Relaxed structures from a DFT study of the ligand transfer F* + Al(C2H5)3 → C2H5* + AlF(C2H5)2, which hands C2H5 to a top Hf atom (originally bonded to 5 F and 3 O) on fluorinated monoclinic HfO2(-111), with 18.3 F per nm²

They can include metastable forms and reference structures, such as a clean host or a free molecule. Learned potentials proposed many of the starting structures, and made any amorphous part.

A slab (1 Al, 6 C, 48 F, 15 H, 36 Hf and 48 O atoms), relaxed in r2SCAN+rVV10 with the first 48 atoms held:
154
Lattice="11.8704 0 0 -4.9449 11.0328 0 0 0 30" pbc="T T F"
F 9.338 1.95 6.002
F 3.736 5.632 6
F -1.868 9.308 6
F 6.496 1.331 6.55
F 0.893 5.012 6.549
F 7.156 8.689 6.55
F 2.478 2.904 6.79
F 8.741 6.584 6.793
F 3.136 10.257 6.793
F -0.059 2.375 6.91
F 6.208 6.051 6.912
F 0.603 9.726 6.913
F 7.902 3.656 7.112
F 2.297 7.333 7.113
F -3.308 11.009 7.113
F 10.588 0.273 7.436
F 4.982 3.952 7.436
F -0.624 7.63 7.437
O 4.238 0.622 7.831
Hf 9.644 2.478 7.787
O -1.368 4.301 7.831
Hf 4.039 6.155 7.787
O 4.898 7.978 7.832
Hf -1.566 9.832 7.787
Hf 6.326 0.195 8.047
Hf 0.721 3.875 8.045
Hf 6.986 7.552 8.046
Hf 3.796 2.488 8.232
Hf -1.809 6.166 8.234
Hf 4.457 9.844 8.233
F 8.348 0.873 8.5
F 2.743 4.551 8.499
F -2.862 8.229 8.502
Hf 0.484 0.349 8.714
Hf 6.749 4.027 8.713
Hf 1.143 7.705 8.713
F 1.806 2.053 8.871
O 5.873 2.157 8.941
F 8.072 5.729 8.873
O 0.267 5.835 8.941
F 2.467 9.407 8.875
O 6.533 9.512 8.942
O -0.677 2.062 9.205
O 5.588 5.74 9.205
O -0.017 9.419 9.206
O 8.494 3.226 9.455
O 2.889 6.904 9.455
O -2.716 10.583 9.456
O 3.809 2.915 10.168
O -1.795 6.592 10.182
O 4.473 10.267 10.17
O 6.598 0.197 10.469
O 0.993 3.884 10.481
O 7.269 7.557 10.494
O 0.212 0.248 10.815
O 6.477 3.932 10.813
O 0.871 7.608 10.818
Hf 5.503 1.969 11.083
Hf -0.107 5.656 11.104
Hf 6.165 9.327 11.094
O 4.207 0.419 11.256
Hf -0.294 2.313 11.288
O -1.394 4.098 11.275
Hf 5.977 5.991 11.3
O 4.871 7.776 11.267
Hf 0.367 9.667 11.296
O 9.632 1.681 11.523
Hf 8.525 3.462 11.504
O 4.03 5.364 11.539
Hf 2.926 7.15 11.514
O -1.579 9.04 11.542
Hf -2.68 10.827 11.513
Hf 8.342 0.132 11.71
Hf 2.741 3.809 11.711
Hf -2.858 7.482 11.742
O 1.746 1.855 11.991
O 8.036 5.52 11.995
O 2.422 9.211 11.987
O 7.238 1.897 12.313
O 1.646 5.584 12.333
O -3.962 9.256 12.349
O 4.434 2.858 12.63
O 5.09 10.226 12.635
O -1.176 6.541 12.675
O 6.021 6.249 13.35
O 0.402 9.93 13.348
O -0.282 2.547 13.354
O 2.664 0.072 13.595
O 8.911 3.668 13.588
O 3.306 7.407 13.611
O 2.375 3.612 13.838
F 0.17 0.059 13.936
F 6.437 3.73 13.92
O -3.237 7.287 13.897
F 0.827 7.434 13.918
O 3.029 10.993 13.856
Hf 1.495 1.759 14.093
Hf 7.759 5.423 14.08
Hf 2.152 9.125 14.081
F 5.502 1.225 14.318
F -0.066 4.871 14.3
F 6.137 8.597 14.313
Hf 4.449 3.279 14.567
Hf -1.135 6.97 14.632
Hf 5.095 10.646 14.577
Hf 1.947 5.58 14.746
Hf -3.695 9.263 14.747
Hf 7.523 1.911 14.772
O 4.04 5.152 14.926
O 9.614 1.487 14.991
Hf -1.406 3.299 14.981
Hf 4.867 6.987 15.047
O -1.609 8.844 14.959
Hf -0.75 10.665 15.031
F -2.288 5.396 15.262
F 3.252 1.834 15.383
F 3.898 9.193 15.381
F 0.324 2.157 15.692
F 6.62 5.8 15.69
F 0.991 9.469 15.687
F 8.333 3.419 15.894
F 2.78 7.033 15.924
F -2.911 10.769 15.883
F 5.8 2.875 16.002
F 0.313 6.496 15.967
F 6.4 10.274 16.024
F 1.829 4.383 16.212
F 7.364 0.76 16.258
F 7.914 8.181 16.252
F 4.508 0.15 16.816
F -1.014 3.918 16.827
F 5.203 7.522 16.82
H -1.695 6.974 17.003
H 8.699 6.217 17.587
C -2.158 6.493 17.9
H 9.219 2.101 18.137
H 7.972 3.296 18.467
Al -1.093 4.911 18.52
H 1.217 6.088 18.455
H -2.856 8.436 18.673
H 1.397 4.393 18.826
C 8.766 2.706 18.932
C 0.773 5.271 19.036
C -2.244 7.581 18.974
H -1.254 7.956 19.243
H 8.284 2.001 19.615
C 9.807 3.592 19.626
H -2.69 7.176 19.888
H -1.319 2.954 20.12
H 9.32 4.132 20.45
C 0.867 5.602 20.537
H 0.291 6.496 20.794
H 1.895 5.784 20.865
H 0.474 4.788 21.152

A slab (1 Al, 6 C, 48 F, 15 H, 36 Hf and 48 O atoms), relaxed in r2SCAN+rVV10 with the first 48 atoms held:
154
Lattice="11.8704 0 0 -4.9449 11.0328 0 0 0 30" pbc="T T F"
F 9.338 1.95 6.002
F 3.736 5.632 6
F -1.868 9.308 6
F 6.496 1.331 6.55
F 0.893 5.012 6.549
F 7.156 8.689 6.55
F 2.478 2.904 6.79
F 8.741 6.584 6.793
F 3.136 10.257 6.793
F -0.059 2.375 6.91
F 6.208 6.051 6.912
F 0.603 9.726 6.913
F 7.902 3.656 7.112
F 2.297 7.333 7.113
F -3.308 11.009 7.113
F 10.588 0.273 7.436
F 4.982 3.952 7.436
F -0.624 7.63 7.437
O 4.238 0.622 7.831
Hf 9.644 2.478 7.787
O -1.368 4.301 7.831
Hf 4.039 6.155 7.787
O 4.898 7.978 7.832
Hf -1.566 9.832 7.787
Hf 6.326 0.195 8.047
Hf 0.721 3.875 8.045
Hf 6.986 7.552 8.046
Hf 3.796 2.488 8.232
Hf -1.809 6.166 8.234
Hf 4.457 9.844 8.233
F 8.348 0.873 8.5
F 2.743 4.551 8.499
F -2.862 8.229 8.502
Hf 0.484 0.349 8.714
Hf 6.749 4.027 8.713
Hf 1.143 7.705 8.713
F 1.806 2.053 8.871
O 5.873 2.157 8.941
F 8.072 5.729 8.873
O 0.267 5.835 8.941
F 2.467 9.407 8.875
O 6.533 9.512 8.942
O -0.677 2.062 9.205
O 5.588 5.74 9.205
O -0.017 9.419 9.206
O 8.494 3.226 9.455
O 2.889 6.904 9.455
O -2.716 10.583 9.456
O 3.809 2.913 10.17
O -1.794 6.593 10.179
O 4.473 10.269 10.17
O 6.6 0.198 10.473
O 0.994 3.882 10.48
O 7.266 7.557 10.487
O 0.212 0.251 10.815
O 6.477 3.931 10.813
O 0.87 7.607 10.817
Hf 5.504 1.97 11.085
Hf -0.105 5.654 11.1
Hf 6.165 9.326 11.09
O 4.21 0.419 11.263
Hf -0.292 2.312 11.289
O -1.395 4.098 11.275
Hf 5.975 5.991 11.296
O 4.871 7.775 11.265
Hf 0.368 9.667 11.296
O 9.634 1.682 11.528
Hf 8.526 3.463 11.506
O 4.029 5.362 11.536
Hf 2.925 7.148 11.514
O -1.579 9.041 11.538
Hf -2.68 10.827 11.514
Hf 8.342 0.131 11.714
Hf 2.74 3.809 11.716
Hf -2.861 7.488 11.733
O 1.752 1.853 11.994
O 8.033 5.525 11.988
O 2.421 9.207 11.987
O 7.242 1.899 12.317
O 1.644 5.581 12.33
O -3.964 9.259 12.338
O 4.438 2.862 12.636
O 5.089 10.217 12.635
O -1.177 6.545 12.668
O 6.011 6.242 13.348
O -0.27 2.557 13.35
O 0.397 9.916 13.351
O 2.665 0.064 13.6
O 8.909 3.691 13.597
O 3.308 7.403 13.61
O 2.375 3.614 13.848
F 0.171 0.059 13.93
F 6.446 3.728 13.934
O -3.238 7.298 13.884
F 0.829 7.419 13.928
O 3.023 10.98 13.857
Hf 1.498 1.756 14.095
Hf 7.757 5.437 14.071
Hf 2.151 9.115 14.083
F 5.506 1.217 14.318
F -0.079 4.881 14.296
F 6.146 8.584 14.312
Hf 4.457 3.277 14.573
Hf -1.142 6.965 14.618
Hf 5.1 10.632 14.574
Hf 7.529 1.897 14.78
Hf 1.936 5.573 14.763
Hf -3.696 9.263 14.765
O 9.623 1.475 14.936
O 4.032 5.146 14.946
Hf -1.407 3.294 14.974
Hf 4.862 6.98 15.046
O -1.607 8.835 14.978
Hf -0.748 10.657 15.033
F -2.315 5.425 15.288
F 3.255 1.834 15.382
F 3.902 9.182 15.381
F 0.321 2.141 15.689
F 6.619 5.797 15.686
F 0.994 9.467 15.69
F 8.382 3.36 15.932
F 2.763 7.038 15.923
F -2.902 10.769 15.892
F 5.814 2.862 16.004
F 0.278 6.502 15.982
F 6.425 10.252 16.013
F 1.809 4.394 16.237
F 7.387 0.742 16.263
F 7.944 8.16 16.262
F 4.526 0.165 16.807
F -0.976 3.956 16.779
F 5.201 7.517 16.818
H -1.664 6.872 17.255
H 9.905 1.671 17.642
H 8.634 6.158 17.614
C -2.251 6.361 18.048
Al -1.345 4.657 18.564
C 9.876 1.779 18.735
H 8.34 3.303 18.791
H 1.007 5.639 18.853
H -2.935 8.268 18.916
H 1.054 3.905 19.014
H 9.248 0.961 19.102
H 10.894 1.592 19.087
C 9.366 3.166 19.155
C -2.415 7.35 19.207
C 0.475 4.791 19.305
H -1.447 7.637 19.627
H -2.996 6.903 20.018
H 9.282 3.188 20.249
C 0.497 4.929 20.836
H 1.511 4.997 21.242
H -0.037 5.823 21.171
H 0.016 4.076 21.321

A slab (2 C, 47 F, 5 H, 36 Hf and 48 O atoms), relaxed in r2SCAN+rVV10 with the first 48 atoms held:
138
Lattice="11.8704 0 0 -4.9449 11.0328 0 0 0 30" pbc="T T F"
F 9.338 1.95 6.002
F 3.736 5.632 6
F -1.868 9.308 6
F 6.496 1.331 6.55
F 0.893 5.012 6.549
F 7.156 8.689 6.55
F 2.478 2.904 6.79
F 8.741 6.584 6.793
F 3.136 10.257 6.793
F -0.059 2.375 6.91
F 6.208 6.051 6.912
F 0.603 9.726 6.913
F 7.902 3.656 7.112
F 2.297 7.333 7.113
F -3.308 11.009 7.113
F 10.588 0.273 7.436
F 4.982 3.952 7.436
F -0.624 7.63 7.437
O 4.238 0.622 7.831
Hf 9.644 2.478 7.787
O -1.368 4.301 7.831
Hf 4.039 6.155 7.787
O 4.898 7.978 7.832
Hf -1.566 9.832 7.787
Hf 6.326 0.195 8.047
Hf 0.721 3.875 8.045
Hf 6.986 7.552 8.046
Hf 3.796 2.488 8.232
Hf -1.809 6.166 8.234
Hf 4.457 9.844 8.233
F 8.348 0.873 8.5
F 2.743 4.551 8.499
F -2.862 8.229 8.502
Hf 0.484 0.349 8.714
Hf 6.749 4.027 8.713
Hf 1.143 7.705 8.713
F 1.806 2.053 8.871
O 5.873 2.157 8.941
F 8.072 5.729 8.873
O 0.267 5.835 8.941
F 2.467 9.407 8.875
O 6.533 9.512 8.942
O -0.677 2.062 9.205
O 5.588 5.74 9.205
O -0.017 9.419 9.206
O 8.494 3.226 9.455
O 2.889 6.904 9.455
O -2.716 10.583 9.456
O 3.813 2.914 10.17
O -1.793 6.588 10.171
O 4.471 10.27 10.175
O 6.604 0.205 10.487
O 0.998 3.875 10.48
O 7.262 7.565 10.482
O 0.214 0.249 10.82
O 6.476 3.929 10.818
O 0.871 7.605 10.816
Hf 5.506 1.973 11.09
Hf -0.096 5.644 11.085
Hf 6.152 9.336 11.103
O 4.21 0.419 11.268
Hf -0.294 2.308 11.305
O -1.393 4.097 11.275
Hf 5.973 5.996 11.298
O 4.865 7.776 11.259
Hf 0.37 9.668 11.299
O 9.625 1.688 11.531
Hf 8.529 3.475 11.517
O 4.03 5.361 11.547
Hf 2.925 7.148 11.513
O -1.581 9.036 11.536
Hf -2.676 10.827 11.507
Hf 8.354 0.128 11.728
Hf 2.741 3.802 11.715
Hf -2.865 7.477 11.706
O 1.774 1.844 11.989
O 8.021 5.538 11.983
O 2.42 9.204 11.987
O 7.24 1.906 12.346
O 1.639 5.576 12.336
O -3.969 9.255 12.35
O 4.425 2.855 12.637
O -1.165 6.53 12.632
O 5.101 10.222 12.656
O -0.258 2.522 13.347
O 0.392 9.916 13.35
O 6.021 6.296 13.352
O 2.622 0.014 13.613
O 8.873 3.739 13.602
O 3.297 7.396 13.605
O 2.363 3.616 13.86
F 6.398 3.764 13.928
O -3.212 7.291 13.856
F 0.829 7.405 13.938
O 3.008 10.977 13.86
F 0.16 0.023 14.063
Hf 1.467 1.757 14.087
Hf 7.744 5.444 14.088
Hf 2.142 9.116 14.081
F 5.482 1.224 14.319
F -0.097 4.877 14.335
F 6.169 8.644 14.419
Hf 4.423 3.29 14.574
Hf -1.146 6.953 14.565
Hf 5.062 10.671 14.631
Hf 7.511 1.934 14.719
Hf 1.939 5.589 14.733
Hf -3.622 9.262 14.668
O 9.573 1.529 14.924
O 4.022 5.176 14.926
Hf 4.858 7.011 15.048
O -1.566 8.826 14.953
Hf -1.441 3.34 15.088
Hf -0.747 10.67 15.052
F 3.244 1.808 15.37
F -2.334 5.485 15.365
F 3.878 9.162 15.373
F 0.347 2.2 15.7
F 6.608 5.836 15.698
F 0.998 9.5 15.693
F 8.262 3.438 15.887
F 2.7 7.064 15.906
F -2.905 10.721 15.909
F 5.742 2.889 16.013
F 0.164 6.537 16.019
F 7.357 0.799 16.231
F 7.984 8.21 16.221
F 6.15 10.41 16.211
F 1.822 4.459 16.253
F 4.497 0.141 16.842
F 5.124 7.467 16.856
C -1.178 3.7 17.239
H -0.106 3.799 17.439
H 10.454 2.669 17.573
H 8.83 4.652 17.893
H -1.642 5.726 17.872
C -1.966 4.702 18.075
H -1.813 4.538 19.145

A molecule (1 Al, 4 C, 1 F and 10 H atoms), relaxed in r2SCAN+rVV10:
16
pbc="F F F"
F 1.37 -0.728 -1.135
Al 0.205 -0.099 -0.136
C 0.091 1.844 -0.048
C 0.997 2.604 -1.026
H 0.313 2.149 0.984
H -0.956 2.139 -0.191
H 0.759 2.361 -2.063
H 2.047 2.349 -0.88
H 0.903 3.688 -0.915
C -0.901 -1.38 0.83
C -0.578 -2.858 0.576
H -1.952 -1.175 0.587
H -0.829 -1.156 1.902
H -1.233 -3.525 1.143
H 0.45 -3.097 0.852
H -0.684 -3.116 -0.479
